Relaxed surfaces of KInZnAs2 (Pnma)

Miller indices refer to the conventional cell with roughly a = 10.3 Å, b = 4.2 Å, c = 11.0 Å. A slab's termination, or an adsorbate's site, needn't be the most stable one. Unless it was free, the lattice is the bulk crystal's, which may come from another functional.

A (100) slab (8 As, 4 In, 4 K and 4 Zn atoms), relaxed in r2SCAN+rVV10:
20
Lattice="4.2867 0 0 0 11.0176 0 0 0 25.8054" pbc="T T F"
K 1.072 9.301 8.136
As 1.072 5.982 8.401
Zn 3.215 0.585 9.709
In 3.215 6.822 9.73
As 1.072 1.573 9.993
In 1.072 4.188 10.412
As 3.215 9.34 10.682
Zn 1.072 10.397 11.532
As 3.215 5.02 11.803
K 3.215 1.883 12.946
K 1.072 7.391 12.86
As 1.072 10.528 14.002
Zn 3.215 4.888 14.273
As 1.072 3.832 15.124
In 3.215 9.697 15.393
As 3.215 7.082 15.812
In 1.072 1.313 16.076
Zn 1.072 6.093 16.097
As 3.215 0.474 17.404
K 3.215 3.793 17.67

A (010) slab (24 As, 12 In, 12 K and 12 Zn atoms), relaxed in r2SCAN+rVV10:
60
Lattice="10.5527 0 0 0 11.0176 0 0 0 26.2768" pbc="T T F"
As 1.476 5.981 7.63
K 7.604 7.214 7.599
K 2.328 9.312 7.599
As 6.753 10.545 7.63
As 0.354 1.379 7.695
As 5.631 4.129 7.695
In 5.215 1.621 8.019
In 10.492 3.888 8.019
Zn 3.812 5.667 8.118
Zn 9.088 10.859 8.118
As 3.64 0.449 9.849
As 8.916 5.06 9.849
Zn 1.053 0.633 9.945
Zn 6.329 4.876 9.945
In 0.394 6.899 9.865
As 4.968 7.076 9.852
As 10.244 9.451 9.852
In 5.67 9.628 9.865
K 8.032 1.987 10.146
K 2.756 3.522 10.146
Zn 4.163 6.142 12.02
K 7.759 7.338 12.01
K 2.483 9.188 12.01
Zn 9.439 10.384 12.02
In 4.895 1.391 12.059
As 0.277 1.567 12.113
As 5.553 3.942 12.113
In 10.171 4.118 12.059
As 1.636 5.969 12.066
As 6.912 10.557 12.066
As 3.64 0.46 14.21
As 8.917 5.049 14.21
In 0.381 6.9 14.218
As 5 7.076 14.164
As 10.276 9.451 14.164
In 5.658 9.627 14.218
Zn 1.114 0.633 14.257
K 8.07 1.829 14.266
K 2.794 3.68 14.266
Zn 6.39 4.876 14.257
K 7.797 7.496 16.131
K 2.521 9.031 16.131
Zn 4.224 6.142 16.331
Zn 9.5 10.384 16.331
In 4.882 1.39 16.412
As 0.309 1.567 16.425
As 5.585 3.942 16.425
In 10.159 4.119 16.412
As 1.637 5.958 16.428
As 6.913 10.569 16.428
Zn 1.465 0.158 18.158
Zn 6.741 5.351 18.158
In 0.061 7.13 18.257
In 5.337 9.396 18.257
As 3.8 0.473 18.647
As 9.077 5.036 18.647
As 4.922 6.888 18.582
As 10.198 9.638 18.582
K 8.225 1.705 18.678
K 2.948 3.803 18.678

A (011) slab (24 As, 12 In, 12 K and 12 Zn atoms), relaxed in r2SCAN+rVV10:
60
Lattice="10.5527 0 0 0 11.8221 0 0 0 28.2021" pbc="T T F"
K 8.07 2.892 7.874
K 7.76 8.803 7.874
As 9.012 5.842 8.775
As 6.817 11.753 8.775
Zn 9.134 0.094 9.446
Zn 6.696 6.005 9.446
As 0.282 1.805 9.57
As 4.995 7.717 9.57
In 5.216 1.633 9.918
In 0.06 7.544 9.918
As 5.556 4.11 10.523
As 10.273 10.021 10.523
In 10.138 4.133 10.557
In 5.691 10.044 10.557
As 1.629 5.896 11.191
As 3.648 11.807 11.191
Zn 1.107 0.27 11.299
Zn 4.169 6.181 11.299
K 8.03 1.405 12.092
K 7.799 7.316 12.092
K 2.797 3.049 12.305
K 2.48 8.96 12.305
Zn 6.396 4.221 12.905
Zn 9.433 10.132 12.905
As 8.923 4.362 12.969
As 6.906 10.273 12.969
In 4.875 0.149 13.58
In 0.401 6.06 13.58
As 0.31 0.291 13.677
As 4.967 6.202 13.677
As 5.586 2.512 14.526
As 10.243 8.423 14.526
In 10.152 2.653 14.622
In 5.677 8.564 14.622
As 1.63 4.352 15.233
As 3.646 10.263 15.233
Zn 4.157 4.492 15.297
Zn 1.119 10.403 15.297
K 7.756 5.664 15.897
K 8.073 11.575 15.897
K 2.754 1.397 16.11
K 2.523 7.308 16.11
Zn 6.384 2.532 16.903
Zn 9.445 8.443 16.903
As 8.924 2.818 17.011
As 6.905 8.729 17.011
In 0.415 4.58 17.645
In 4.861 10.491 17.645
As 4.997 4.604 17.679
As 0.28 10.515 17.679
In 10.493 1.169 18.284
In 5.336 7.08 18.284
As 5.558 0.997 18.632
As 10.271 6.908 18.632
Zn 3.857 2.708 18.756
Zn 1.419 8.619 18.756
As 1.541 2.871 19.427
As 3.736 8.782 19.427
K 2.483 5.821 20.328
K 2.793 11.732 20.328
